Relaxed surfaces of SrNb3O6 (P63/mcm)

Miller indices refer to the conventional cell with roughly a = 5.1 Å, c = 12.4 Å. A slab's termination, or an adsorbate's site, needn't be the most stable one. Unless it was free, the lattice is the bulk crystal's, which may come from another functional.

A (0001) slab (12 Nb, 24 O and 4 Sr atoms), relaxed in r2SCAN:
40
Lattice="5.1025 0 0 0 8.8378 0 0 0 27.942" pbc="T T F"
Sr 0.017 0 8.006
O 1.691 0 9.575
O 4.268 1.435 9.575
O 1.707 2.936 9.619
O 4.224 4.419 9.616
O 1.707 5.902 9.619
O 4.268 7.403 9.575
Nb 3.414 2.915 10.809
Nb 0.797 4.419 10.792
Nb 3.414 5.923 10.809
Nb 3.362 0 10.87
Nb 0.883 1.521 10.862
Nb 0.883 7.316 10.862
O 1.674 0 12.102
O 4.261 1.461 12.086
O 1.723 2.989 12.075
O 4.215 4.419 12.061
O 1.723 5.849 12.075
O 4.261 7.377 12.086
Sr 5.081 0 13.983
Sr 2.572 4.419 13.959
O 0.877 4.419 15.84
O 3.439 0 15.881
O 0.828 1.43 15.866
O 3.393 2.958 15.856
O 3.393 5.879 15.856
O 0.828 7.408 15.866
Nb 4.24 1.504 17.133
Nb 1.669 2.897 17.079
Nb 4.292 4.419 17.072
Nb 1.669 5.94 17.079
Nb 4.24 7.334 17.133
Nb 1.755 0 17.15
O 3.43 0 18.326
O 0.844 1.483 18.323
O 0.844 7.355 18.323
O 3.386 2.984 18.367
O 0.86 4.419 18.367
O 3.386 5.854 18.367
Sr 2.534 4.419 19.936

A (10-10) slab (18 Nb, 36 O and 6 Sr atoms), relaxed in r2SCAN:
60
Lattice="5.1025 0 0 0 12.542 0 0 0 27.2768" pbc="T T F"
O 1.765 1.835 7.904
Nb 3.14 3.135 7.894
O 1.765 4.436 7.904
O 3.337 8.106 7.904
Nb 1.963 9.406 7.894
O 3.337 10.707 7.904
O 4.208 1.899 9.149
O 4.208 4.372 9.149
O 0.894 8.17 9.149
O 0.894 10.643 9.149
Nb 0.792 3.135 9.281
Nb 4.31 9.406 9.281
Sr 2.551 0 9.425
Sr 2.551 6.271 9.425
O 1.647 1.884 10.702
O 1.647 4.387 10.702
O 3.456 8.155 10.702
O 3.456 10.658 10.702
Nb 3.372 3.135 10.763
Nb 1.731 9.406 10.763
O 4.194 1.86 12.173
Nb 0.794 3.135 12.18
O 4.194 4.411 12.173
O 0.908 8.131 12.173
Nb 4.308 9.406 12.18
O 0.908 10.682 12.173
Sr 0 0 13.638
O 1.629 1.867 13.638
Nb 3.327 3.135 13.638
O 1.629 4.404 13.638
Sr 0 6.271 13.638
O 3.473 8.138 13.638
Nb 1.775 9.406 13.638
O 3.473 10.675 13.638
O 4.194 1.86 15.103
Nb 0.794 3.135 15.097
O 4.194 4.411 15.103
O 0.908 8.131 15.103
Nb 4.308 9.406 15.097
O 0.908 10.682 15.103
Nb 3.372 3.135 16.513
Nb 1.731 9.406 16.513
O 1.647 1.884 16.574
O 1.647 4.387 16.574
O 3.456 8.155 16.574
O 3.456 10.658 16.574
Sr 2.551 0 17.852
Sr 2.551 6.271 17.852
Nb 0.792 3.135 17.995
Nb 4.31 9.406 17.995
O 4.208 1.899 18.128
O 4.208 4.372 18.128
O 0.894 8.17 18.128
O 0.894 10.643 18.128
O 1.765 1.835 19.373
Nb 3.14 3.135 19.383
O 1.765 4.436 19.373
O 3.337 8.106 19.373
Nb 1.963 9.406 19.383
O 3.337 10.707 19.373

A (10-14) slab (30 Nb, 60 O and 10 Sr atoms), relaxed in r2SCAN:
100
Lattice="5.1025 0 0 0 21.6732 0 0 0 27.6583" pbc="T T F"
O 2.292 2.164 7.297
O 2.81 13 7.297
O 1.466 5.135 7.824
O 3.636 15.971 7.824
Nb 1.076 3.414 8.265
Nb 4.027 14.251 8.265
O 0.716 10.719 8.495
O 4.387 21.555 8.495
Nb 3.6 1.73 8.659
Nb 1.502 12.567 8.659
Sr 2.444 7.108 8.843
Sr 2.659 17.945 8.843
O 4.41 3.619 8.971
O 0.692 14.455 8.971
O 3.312 9.443 9.317
O 1.791 20.28 9.317
Nb 0.94 0.487 9.544
Nb 4.162 11.323 9.544
O 1.868 2.675 9.808
O 3.235 13.512 9.808
O 0.794 8.263 10.176
O 4.308 19.1 10.176
Nb 1.609 10.21 10.353
Nb 3.494 21.047 10.353
O 4.385 1.3 10.548
O 0.717 12.137 10.548
O 3.322 7.081 11.045
O 1.78 17.917 11.045
Nb 4.193 9.005 11.225
Nb 0.909 19.842 11.225
O 1.786 0.104 11.388
O 3.316 10.941 11.388
Sr 4.975 3.513 11.475
Sr 0.127 14.349 11.475
O 0.775 5.854 11.942
O 4.327 16.691 11.942
Nb 1.616 7.804 12.093
Nb 3.486 18.641 12.093
O 0.805 9.755 12.237
O 4.297 20.591 12.237
O 3.355 4.691 12.829
O 1.748 15.527 12.829
Nb 4.178 6.644 12.923
Nb 0.925 17.481 12.923
O 3.327 8.571 13.094
O 1.776 19.408 13.094
O 0.778 3.525 13.703
O 4.325 14.361 13.703
Sr 2.551 0.025 13.829
Nb 1.672 5.443 13.829
Sr 2.551 10.862 13.829
Nb 3.43 16.28 13.829
O 0.778 7.362 13.955
O 4.325 18.199 13.955
O 3.327 2.316 14.565
O 1.776 13.152 14.565
Nb 4.178 4.243 14.736
Nb 0.925 15.079 14.736
O 3.355 6.196 14.829
O 1.748 17.033 14.829
O 0.805 1.132 15.421
O 4.297 11.969 15.421
Nb 1.616 3.083 15.565
Nb 3.486 13.919 15.565
O 0.775 5.033 15.716
O 4.327 15.869 15.716
Sr 4.975 7.374 16.184
Sr 0.127 18.211 16.184
O 1.786 10.783 16.27
O 3.316 21.619 16.27
Nb 4.193 1.881 16.434
Nb 0.909 12.718 16.434
O 3.322 3.806 16.613
O 1.78 14.643 16.613
O 4.385 9.587 17.111
O 0.717 20.423 17.111
Nb 1.609 0.677 17.305
Nb 3.494 11.513 17.305
O 0.794 2.624 17.482
O 4.308 13.46 17.482
O 1.868 8.212 17.85
O 3.235 19.048 17.85
Nb 0.94 10.4 18.114
Nb 4.162 21.237 18.114
O 3.312 1.443 18.341
O 1.791 12.28 18.341
O 4.41 7.268 18.688
O 0.692 18.104 18.688
Sr 2.444 3.778 18.815
Sr 2.659 14.615 18.815
Nb 3.6 9.156 18.999
Nb 1.502 19.993 18.999
O 0.716 0.168 19.164
O 4.387 11.005 19.164
Nb 1.076 7.472 19.393
Nb 4.027 18.309 19.393
O 1.466 5.752 19.835
O 3.636 16.589 19.835
O 2.292 8.723 20.361
O 2.81 19.56 20.361

A (11-20) slab (30 Nb, 60 O and 10 Sr atoms), relaxed in r2SCAN:
100
Lattice="8.8378 0 0 0 12.542 0 0 0 29.1142" pbc="T T F"
Nb 0 3.135 7.885
Nb 2.876 3.135 7.935
Nb 5.962 3.135 7.935
O 4.419 1.908 8.253
O 4.419 4.363 8.253
O 1.435 1.85 8.636
O 7.403 1.85 8.636
O 1.435 4.421 8.636
O 7.403 4.421 8.636
Sr 0 6.341 9.764
Sr 0 12.472 9.764
Nb 1.483 3.135 10.377
Nb 4.419 3.135 10.389
Nb 7.355 3.135 10.377
O 1.443 8.154 10.368
O 7.394 8.154 10.368
O 1.443 10.659 10.368
O 7.394 10.659 10.368
O 4.419 8.19 10.509
O 4.419 10.623 10.509
Nb 2.869 9.406 11.025
Nb 5.969 9.406 11.025
O 0 1.889 11.192
O 2.984 1.88 11.181
O 5.854 1.88 11.181
O 0 4.382 11.192
O 2.984 4.391 11.181
O 5.854 4.391 11.181
Nb 0 9.406 11.154
Sr 4.419 6.312 12.047
Sr 4.419 12.501 12.047
O 0 8.153 12.847
O 2.996 8.197 12.799
O 5.842 8.197 12.799
O 2.996 10.616 12.799
O 5.842 10.616 12.799
O 0 10.66 12.847
Nb 0 3.135 12.904
Nb 2.925 3.135 12.903
Nb 5.913 3.135 12.903
O 4.419 1.881 13.717
O 4.419 4.39 13.717
Nb 1.499 9.406 13.655
Nb 7.339 9.406 13.655
O 1.458 1.877 13.755
O 7.379 1.877 13.755
O 1.458 4.394 13.755
O 7.379 4.394 13.755
Nb 4.419 9.406 13.753
Sr 0 0 14.557
Sr 0 6.271 14.557
Nb 4.419 3.135 15.362
O 1.458 8.148 15.359
O 7.379 8.148 15.359
O 4.419 8.152 15.397
O 1.458 10.665 15.359
O 4.419 10.661 15.397
O 7.379 10.665 15.359
Nb 1.499 3.135 15.459
Nb 7.339 3.135 15.459
Nb 0 9.406 16.21
Nb 2.925 9.406 16.211
Nb 5.913 9.406 16.211
O 0 1.882 16.267
O 2.996 1.926 16.315
O 5.842 1.926 16.315
O 2.996 4.345 16.315
O 5.842 4.345 16.315
O 0 4.389 16.267
Sr 4.419 0.041 17.067
Sr 4.419 6.23 17.067
O 0 8.16 17.922
O 2.984 8.151 17.933
O 5.854 8.151 17.933
O 0 10.653 17.922
O 2.984 10.662 17.933
O 5.854 10.662 17.933
Nb 0 3.135 17.961
Nb 2.869 3.135 18.089
Nb 5.969 3.135 18.089
O 4.419 1.919 18.605
O 4.419 4.352 18.605
O 1.443 1.883 18.746
O 7.394 1.883 18.746
O 1.443 4.388 18.746
O 7.394 4.388 18.746
Nb 1.483 9.406 18.737
Nb 4.419 9.406 18.725
Nb 7.355 9.406 18.737
Sr 0 0.07 19.35
Sr 0 6.201 19.35
O 1.435 8.121 20.479
O 7.403 8.121 20.479
O 1.435 10.692 20.479
O 7.403 10.692 20.479
O 4.419 8.179 20.862
O 4.419 10.634 20.862
Nb 0 9.406 21.229
Nb 2.876 9.406 21.179
Nb 5.962 9.406 21.179

A (11-21) slab (30 Nb, 60 O and 10 Sr atoms), relaxed in r2SCAN with the first 36 atoms held:
100
Lattice="8.8378 0 0 4.4189 12.7988 0 0 0 27.9002" pbc="T T F"
Nb 1.52 1.881 11.742
Nb 4.419 1.897 11.663
Nb 7.318 1.881 11.742
O 2.977 0.493 12.319
O 5.861 0.493 12.319
O 8.838 0.504 12.266
O 7.396 6.815 12.7
O 10.28 6.815 12.7
O 2.977 2.932 12.815
O 5.861 2.932 12.815
O 8.838 2.943 12.762
O 4.419 6.805 12.753
Sr 8.838 11.273 12.757
O 4.419 9.243 13.249
O 7.396 9.254 13.196
O 10.28 9.254 13.196
Nb 2.899 7.867 13.773
Nb 5.938 7.867 13.773
Nb 8.838 7.851 13.852
Sr 4.419 4.619 14.007
Nb 2.899 1.372 14.242
Nb 5.938 1.372 14.242
Nb 8.838 1.388 14.163
O 5.861 12.784 14.819
O 8.838 12.794 14.766
O 11.815 12.784 14.819
O 2.977 6.307 15.2
O 5.861 6.307 15.2
O 1.442 2.424 15.315
O 4.419 2.434 15.262
O 7.396 2.424 15.315
O 8.838 6.296 15.253
Sr 4.419 10.765 15.257
O 5.861 8.746 15.696
O 8.838 8.735 15.749
O 11.815 8.746 15.696
O 1.486 2.592 7.91
O 7.364 2.71 7.931
O 10.444 7.529 7.869
O 4.456 7.778 7.883
O 4.414 3.166 8.039
O 7.449 9.428 8.054
O 10.198 10.066 8.327
O 4.373 10.304 8.412
Nb 9.098 8.451 8.706
Nb 11.761 8.823 8.84
Nb 5.666 8.967 8.753
Sr 8.454 11.563 8.947
Sr 4.365 5.656 9.12
Nb 8.84 2.372 9.208
Nb 2.926 2.472 9.203
Nb 5.919 2.486 9.21
O 4.422 1.063 9.642
O 1.475 0.937 9.818
O 7.372 0.984 9.799
O 5.949 7.374 10.106
O 8.781 7.219 10.218
O 1.464 3.477 10.291
O 7.376 3.488 10.317
O 2.984 7.279 10.259
O 4.427 3.508 10.401
Sr 4.289 11.763 10.441
O 5.935 9.816 10.629
O 8.763 9.751 10.615
O 11.744 9.741 10.718
Nb 10.302 8.346 11.316
Nb 4.428 8.37 11.339
Nb 7.355 8.363 11.355
Sr 8.856 5.098 11.643
Nb 7.331 7.348 16.28
Nb 4.419 7.357 16.256
Nb 10.344 7.35 16.278
Sr 8.84 4.114 16.409
Nb 1.498 0.867 16.708
Nb 4.415 0.883 16.652
Nb 7.345 0.881 16.734
O 7.38 12.248 17.29
O 10.289 12.253 17.33
O 4.41 12.288 17.406
O 4.415 5.725 17.547
Sr 8.824 10.239 17.672
O 2.944 1.933 17.801
O 8.841 1.996 17.843
O 7.35 5.72 17.762
O 10.328 5.721 17.768
O 5.871 1.928 17.888
O 4.421 8.187 18.228
O 7.374 8.225 18.262
O 10.295 8.229 18.26
Sr 4.356 3.648 18.725
Nb 2.975 6.827 18.712
Nb 5.861 6.814 18.713
Nb 8.836 6.837 18.693
Nb 2.958 0.328 19.133
Nb 8.889 0.526 19.14
Nb 5.854 0.301 19.151
O 8.8 11.839 19.649
O 4.414 6.09 19.943
O 7.382 0.096 20.328
O 1.553 1.093 20.263

A (11-22) slab (30 Nb, 60 O and 10 Sr atoms), relaxed in r2SCAN:
100
Lattice="8.8378 0 0 0 13.5402 0 0 0 26.6114" pbc="T T F"
O 0 3.628 7.528
O 2.903 8.135 7.859
O 5.934 8.135 7.859
O 0 8.17 7.888
Nb 4.419 2.439 8.248
Nb 1.483 2.492 8.274
Nb 7.355 2.492 8.274
O 0 1.124 8.45
O 2.989 1.006 8.519
O 5.849 1.006 8.519
Sr 0 5.978 8.56
O 2.997 10.441 8.741
O 5.841 10.441 8.741
O 0 10.415 8.807
Nb 4.419 8.928 8.901
Nb 1.553 9.087 8.859
Nb 7.285 9.087 8.859
Sr 4.419 12.367 8.859
O 2.921 3.431 9.345
O 5.917 3.431 9.345
O 4.419 7.188 10.095
O 1.401 7.26 10.052
O 7.436 7.26 10.052
Nb 0 1.555 10.57
Nb 2.919 1.593 10.585
Nb 5.919 1.593 10.585
O 1.476 0.102 10.88
O 4.419 0.147 10.887
O 7.362 0.102 10.88
O 1.419 9.511 10.949
O 7.419 9.511 10.949
Sr 0 11.576 10.933
Sr 4.419 4.859 10.967
O 4.419 9.506 10.996
Nb 2.934 8.054 11.316
Nb 5.903 8.054 11.316
Nb 0 8.034 11.406
O 1.43 2.462 11.787
O 4.419 2.485 11.769
O 7.408 2.462 11.787
O 2.958 6.252 12.413
O 5.88 6.252 12.413
O 0 6.248 12.458
Nb 1.495 0.655 12.932
Nb 4.419 0.681 12.926
Nb 7.342 0.655 12.932
O 0 12.725 13.223
Sr 0 3.886 13.306
O 2.972 8.59 13.346
O 5.866 8.59 13.346
Sr 4.419 10.656 13.306
O 2.972 12.722 13.265
O 5.866 12.722 13.265
O 0 8.587 13.388
Nb 1.495 7.116 13.679
Nb 4.419 7.091 13.686
Nb 7.342 7.116 13.679
O 0 1.524 14.154
O 2.958 1.52 14.199
O 5.88 1.52 14.199
O 1.43 5.309 14.824
O 4.419 5.287 14.842
O 7.408 5.309 14.824
Nb 0 13.278 15.205
Nb 2.934 13.257 15.296
Nb 5.903 13.257 15.296
Sr 4.419 2.913 15.645
O 4.419 11.806 15.616
O 4.419 7.625 15.724
O 1.476 7.669 15.731
O 7.362 7.669 15.731
Sr 0 9.735 15.679
O 1.419 11.801 15.663
O 7.419 11.801 15.663
Nb 0 6.216 16.042
Nb 2.919 6.178 16.026
Nb 5.919 6.178 16.026
O 4.419 0.584 16.517
O 1.401 0.511 16.56
O 7.436 0.511 16.56
O 2.921 4.34 17.266
O 5.917 4.34 17.266
Nb 4.419 12.384 17.711
Sr 4.419 8.945 17.752
O 0 10.897 17.804
Nb 1.553 12.225 17.753
Nb 7.285 12.225 17.753
O 2.997 10.871 17.871
O 5.841 10.871 17.871
Sr 0 1.794 18.051
O 2.989 6.766 18.093
O 5.849 6.766 18.093
O 0 6.648 18.162
Nb 1.483 5.28 18.337
Nb 7.355 5.28 18.337
Nb 4.419 5.332 18.363
O 0 13.142 18.723
O 2.903 13.176 18.753
O 5.934 13.176 18.753
O 0 4.143 19.084

A (11-21) slab (30 Nb, 60 O and 10 Sr atoms), relaxed in r2SCAN with the first 33 atoms held:
100
Lattice="8.8378 0 0 4.4189 12.7988 0 0 0 27.7446" pbc="T T F"
O 5.861 9.763 11.889
O 8.838 9.752 11.942
O 11.815 9.763 11.889
Nb 4.419 8.359 12.544
Nb 7.318 8.375 12.465
Nb 10.357 8.375 12.465
Sr 8.838 5.128 12.7
Nb 1.52 1.881 12.935
Nb 4.419 1.897 12.856
Nb 7.318 1.881 12.935
O 2.977 0.493 13.511
O 5.861 0.493 13.511
O 8.838 0.504 13.459
O 4.419 6.805 13.946
O 7.396 6.815 13.893
O 10.28 6.815 13.893
O 2.977 2.932 14.007
O 5.861 2.932 14.007
O 8.838 2.943 13.955
Sr 8.838 11.273 13.95
O 4.419 9.243 14.442
O 7.396 9.254 14.389
O 10.28 9.254 14.389
Nb 2.899 7.867 14.965
Nb 5.938 7.867 14.965
Nb 8.838 7.851 15.044
Sr 4.419 4.619 15.2
Nb 2.899 1.372 15.435
Nb 5.938 1.372 15.435
Nb 8.838 1.388 15.356
O 5.861 12.784 16.011
O 8.838 12.794 15.959
O 11.815 12.784 16.011
Nb 1.498 2.728 7.993
Nb 7.34 2.728 7.993
Nb 4.419 2.778 7.967
Sr 8.838 6.21 8.269
O 8.838 1.439 8.437
O 2.984 1.392 8.469
O 5.854 1.392 8.469
O 2.938 3.932 8.849
O 5.899 3.932 8.849
O 8.838 3.889 8.855
O 7.39 7.816 9.007
O 10.286 7.816 9.007
O 4.419 7.833 9.114
Sr 8.838 12.156 9.213
O 7.395 10.268 9.496
O 10.281 10.268 9.496
O 4.419 10.221 9.627
Nb 5.955 8.931 9.908
Nb 11.72 8.931 9.908
Nb 8.838 8.903 10.035
Sr 4.419 5.679 10.217
Nb 2.917 2.368 10.427
Nb 5.921 2.368 10.427
Nb 8.838 2.354 10.415
O 1.474 0.978 11.02
O 4.419 1 10.976
O 7.364 0.978 11.02
O 4.419 3.45 11.423
O 8.838 7.304 11.416
O 2.995 7.364 11.369
O 5.842 7.364 11.369
O 1.459 3.448 11.478
O 7.379 3.448 11.478
Sr 4.419 11.77 11.483
O 4.419 2.422 16.449
O 2.951 6.289 16.411
O 5.887 6.289 16.411
Sr 4.419 10.798 16.429
O 1.408 2.364 16.524
O 7.43 2.364 16.524
O 8.838 6.307 16.469
O 5.857 8.76 16.904
O 8.838 8.76 16.938
O 11.819 8.76 16.904
Nb 4.419 7.363 17.464
Nb 7.329 7.378 17.472
Nb 10.346 7.378 17.472
Sr 8.838 4.062 17.704
Nb 4.419 0.905 17.931
Nb 1.549 0.819 18.033
Nb 7.289 0.819 18.033
O 4.419 12.307 18.325
O 7.414 12.257 18.352
O 10.261 12.257 18.352
Sr 8.838 10.395 18.721
O 8.838 1.902 18.772
O 2.919 1.864 18.86
O 5.919 1.864 18.86
O 7.402 5.815 18.949
O 10.273 5.815 18.949
O 4.419 5.901 19.016
O 7.366 8.297 19.484
O 10.31 8.297 19.484
Nb 8.838 6.89 19.894
Nb 2.958 6.974 19.922
Nb 5.88 6.974 19.922
O 4.419 7.409 21.131

A (11-23) slab (30 Nb, 60 O and 10 Sr atoms), relaxed in r2SCAN with the first 37 atoms held:
100
Lattice="8.8378 0 0 4.4189 14.6929 0 0 0 25.9565" pbc="T T F"
Sr 8.838 2.695 11.241
O 2.977 0.185 11.723
O 5.861 0.185 11.723
O 8.838 0.213 11.677
Nb 7.318 5.828 12.126
Nb 10.357 5.828 12.126
O 2.977 7.329 12.056
O 5.861 7.329 12.056
O 8.838 7.301 12.101
Nb 4.419 5.786 12.194
Sr 4.419 9.377 12.33
Nb 7.318 12.925 12.534
Nb 10.357 12.925 12.534
Nb 4.419 12.967 12.466
O 5.861 11.425 12.604
O 11.815 11.425 12.604
O 8.838 11.453 12.559
O 1.442 3.876 12.937
O 7.396 3.876 12.937
O 4.419 3.848 12.983
Sr 4.419 1.366 13.419
O 5.861 13.549 13.901
O 11.815 13.549 13.901
O 8.838 13.577 13.855
O 7.396 6 14.233
O 10.28 6 14.233
Nb 2.899 4.499 14.303
Nb 5.938 4.499 14.303
O 4.419 5.972 14.279
Nb 8.838 4.457 14.372
Sr 8.838 8.048 14.508
Nb 8.838 11.638 14.643
O 4.419 10.124 14.736
Nb 5.938 11.596 14.712
Nb 11.737 11.596 14.712
O 7.396 10.096 14.782
O 10.28 10.096 14.782
O 8.838 8.391 6.585
O 2.964 9.809 7.554
O 5.874 9.809 7.554
Nb 4.419 8.345 7.889
Nb 7.351 8.506 7.857
Nb 10.324 8.506 7.857
Nb 2.921 0.681 8.175
Nb 5.917 0.681 8.175
Nb 8.838 0.719 8.165
Sr 4.419 11.752 8.17
O 5.853 13.932 8.182
O 11.822 13.932 8.182
O 8.838 14.005 8.173
O 4.419 6.446 8.554
O 7.385 6.64 8.55
O 10.29 6.64 8.55
O 4.419 1.546 9.326
Sr 4.419 4.049 9.255
O 1.471 1.521 9.388
O 7.367 1.521 9.388
O 4.419 8.657 9.874
O 7.354 8.716 9.884
O 10.322 8.716 9.884
Nb 2.925 7.134 9.965
Nb 5.913 7.134 9.965
Nb 8.838 7.125 10.015
Sr 8.838 10.665 10.347
Nb 5.921 14.221 10.348
Nb 8.838 14.225 10.333
Nb 11.755 14.221 10.348
O 4.419 12.738 10.39
O 7.37 12.704 10.429
O 10.305 12.704 10.429
O 2.966 5.162 10.752
O 5.872 5.162 10.752
O 8.838 5.182 10.777
O 2.965 2.473 15.036
O 5.873 2.473 15.036
O 8.838 2.435 15.082
Sr 4.419 14.668 15.774
O 4.419 12.221 16.039
O 7.419 12.209 16.056
O 10.257 12.209 16.056
Nb 1.528 3.003 16.405
Nb 7.309 3.003 16.405
Nb 4.419 2.922 16.454
O 3 4.463 16.566
O 5.838 4.463 16.566
Sr 4.419 6.856 16.567
O 8.838 4.298 16.653
O 2.995 8.791 16.81
O 5.843 8.791 16.81
O 8.838 8.906 16.831
Nb 4.419 10.276 16.889
Nb 7.285 10.225 16.974
Nb 10.391 10.225 16.974
O 1.471 1.388 17.203
O 7.367 1.388 17.203
O 4.419 1.444 17.472
Sr 8.838 13.521 17.549
O 8.838 11.086 17.982
O 5.912 10.895 18.105
O 11.763 10.895 18.105

A (0001) slab (6 Nb, 12 O and 2 Sr atoms), relaxed in r2SCAN with the first 7 atoms held:
20
Lattice="5.1025 0 0 -2.5512 4.4189 0 0 0 26.0509" pbc="T T F"
Sr 0 0 12.08
O 1.665 0 13.971
O -0.832 1.442 13.971
O 1.719 2.977 13.971
Nb 3.348 0 15.215
Nb 0.877 1.52 15.215
Nb -1.674 2.899 15.215
O 3.483 0 7.769
O 0.81 1.402 7.769
O -1.742 3.016 7.769
Nb 1.806 0 8.908
Nb -0.903 1.564 8.908
Nb 1.648 2.855 8.908
O 3.472 0 10.177
O 0.815 1.412 10.177
O -1.736 3.007 10.177
O 1.678 0 16.503
O -0.839 1.453 16.503
O 1.712 2.966 16.503
Sr 0 0 18.146

A (10-12) slab (18 Nb, 36 O and 6 Sr atoms), relaxed in r2SCAN:
60
Lattice="5.1025 0 0 0 15.343 0 0 0 26.2365" pbc="T T F"
Nb 3.18 2.532 7.781
O 4.313 0.942 7.935
O 1.364 10.978 8.249
O 1.62 3.542 8.266
O 3.39 8.412 8.419
Nb 0.875 1.705 8.927
Nb 1.926 9.442 9.062
O 1.696 15.22 9.32
O 0.867 7.605 9.415
O 4.216 2.845 9.512
Sr 0.17 5.17 9.63
Sr 2.543 12.673 9.581
Nb 3.398 0.904 10.069
O 3.327 10.358 10.052
Nb 4.277 8.524 10.231
O 4.186 14.373 10.496
O 3.487 6.623 10.657
O 1.67 1.95 10.788
O 0.86 9.557 10.886
Nb 0.793 0.049 11.253
Nb 1.774 7.646 11.417
O 1.655 13.531 11.697
O 0.914 5.772 11.838
O 4.196 1.09 11.971
O 3.478 8.635 12.151
Nb 3.352 14.544 12.454
Nb 4.304 6.783 12.604
O 4.2 12.667 12.934
Sr 2.551 2.581 13.118
O 3.446 4.911 13.08
Sr 0 10.252 13.118
O 1.656 0.251 13.157
O 0.903 7.838 13.303
Nb 0.798 13.721 13.633
Nb 1.751 5.961 13.783
O 1.624 11.869 14.086
O 0.907 4.072 14.266
O 4.188 14.733 14.398
O 3.447 6.974 14.54
Nb 3.329 12.858 14.82
Nb 4.31 5.113 14.984
O 3.432 3.212 15.449
O 4.242 10.948 15.35
O 1.616 13.882 15.579
O 0.917 6.132 15.74
Nb 0.825 11.98 16.006
Nb 1.704 4.257 16.168
O 1.776 10.146 16.185
Sr 4.932 15.334 16.606
O 0.887 2.316 16.724
Sr 2.559 7.831 16.656
O 4.236 12.899 16.822
O 3.407 5.285 16.917
Nb 3.176 11.062 17.174
Nb 4.228 3.457 17.309
O 1.712 12.092 17.817
O 3.482 1.619 17.97
O 3.738 9.526 17.988
O 0.789 4.22 18.301
Nb 1.922 2.63 18.455

A (10-12) slab (18 Nb, 36 O and 6 Sr atoms), relaxed in r2SCAN with the first 20 atoms held:
60
Lattice="5.1025 0 0 0 15.343 0 0 0 25.7746" pbc="T T F"
Nb 4.306 5.144 11.312
Nb 3.348 12.815 11.312
O 3.384 3.296 11.774
O 4.27 10.968 11.774
O 0.886 6.161 12.029
O 1.665 13.833 12.029
Nb 1.674 4.269 12.554
Nb 0.877 11.94 12.554
O 0.832 2.412 13.029
O 1.719 10.083 13.029
Sr 0 0.035 13.118
Sr 2.551 7.707 13.118
O 3.384 5.331 13.208
O 4.27 13.002 13.208
Nb 4.225 3.474 13.682
Nb 3.429 11.145 13.682
O 3.438 1.581 14.208
O 4.216 9.253 14.208
O 0.832 4.446 14.462
O 1.719 12.118 14.462
Nb 1.916 7.587 7.823
Nb 0.635 15.258 7.823
O 0.792 5.992 7.982
O 1.759 13.664 7.982
O 4.177 0.938 8.293
O 3.477 8.61 8.293
Nb 4.223 6.777 8.973
Nb 3.431 14.449 8.973
O 3.409 4.942 9.374
O 4.245 12.613 9.374
O 1.666 0.236 9.564
Sr 2.687 2.537 9.65
O 0.885 7.907 9.564
Sr 4.967 10.208 9.65
Nb 1.691 5.972 10.121
Nb 0.86 13.643 10.121
O 0.897 4.09 10.557
O 1.655 11.761 10.557
O 3.429 7.035 10.823
O 4.225 14.707 10.823
Nb 1.731 2.598 14.908
Nb 0.82 10.27 14.908
O 0.805 0.687 15.402
O 1.747 8.358 15.402
O 3.43 3.608 15.649
O 4.223 11.28 15.649
Nb 4.228 1.703 16.105
Nb 3.426 9.374 16.105
O 4.38 7.539 16.255
O 3.274 15.21 16.255
Sr 0.013 5.176 16.73
Sr 2.538 12.847 16.73
O 0.807 2.62 16.893
O 1.744 10.291 16.893
Nb 1.86 0.76 17.235
Nb 0.691 8.431 17.235
O 3.327 1.793 17.887
O 4.327 9.464 17.887
O 1.258 6.879 18.003
O 1.293 14.55 18.003

A (10-11) slab (18 Nb, 36 O and 6 Sr atoms), relaxed in r2SCAN with the first 22 atoms held:
60
Lattice="5.1025 0 0 2.5512 13.2976 0 0 0 27.5929" pbc="T T F"
Nb 4.306 7.403 11.557
O 6.821 12.624 11.868
O 5.989 8.577 11.971
Nb 0.877 0.525 12.208
O 3.384 5.751 12.504
Sr 2.551 10.361 12.599
O 4.27 1.673 12.695
Nb 1.674 6.899 12.991
O 4.216 12.144 13.228
O 3.384 8.098 13.331
Nb 3.348 0.02 13.641
O 5.935 5.241 13.952
O 1.665 1.194 14.055
Nb 4.225 6.44 14.292
O 6.821 11.665 14.588
Sr 5.102 2.978 14.683
O 5.935 7.588 14.779
Nb 3.429 12.813 15.074
O 3.438 4.761 15.312
O 4.27 0.715 15.415
Nb 1.755 5.935 15.725
O 4.27 11.155 16.036
O 3.872 9.759 7.666
O 1.833 0.628 7.767
Nb 3.201 1.871 8.168
O 5.914 7.314 8.469
Sr 5.111 11.643 8.55
O 1.825 3.094 8.582
Nb 4.429 8.443 8.818
O 4.282 0.311 8.956
Nb 0.869 1.437 9.487
O 5.853 9.606 9.517
O 4.278 2.651 9.73
O 3.371 6.811 9.66
Nb 1.682 7.923 10.18
O 4.291 13.096 10.418
Sr 2.588 4.518 10.501
O 3.373 9.094 10.553
Nb 3.449 0.968 10.908
O 5.991 6.221 11.14
O 1.742 2.19 11.215
O 3.442 7.137 16.156
Nb 5.991 12.37 16.372
O 0.882 4.242 16.718
Sr 5.136 8.904 16.685
O 1.715 0.248 16.845
Nb 4.247 5.467 17.094
O 5.96 6.653 17.529
O 6.814 10.693 17.493
Nb 3.394 11.887 17.805
O 3.452 3.782 18.157
O 6.808 13.063 18.278
Nb 1.678 5.028 18.426
Sr 2.425 1.617 18.637
O 4.389 10.229 18.693
Nb 5.763 11.466 19.091
O 3.34 6.039 19.165
O 4.384 12.709 19.529
O 0.926 3.443 19.577
Nb 4.475 4.567 19.759
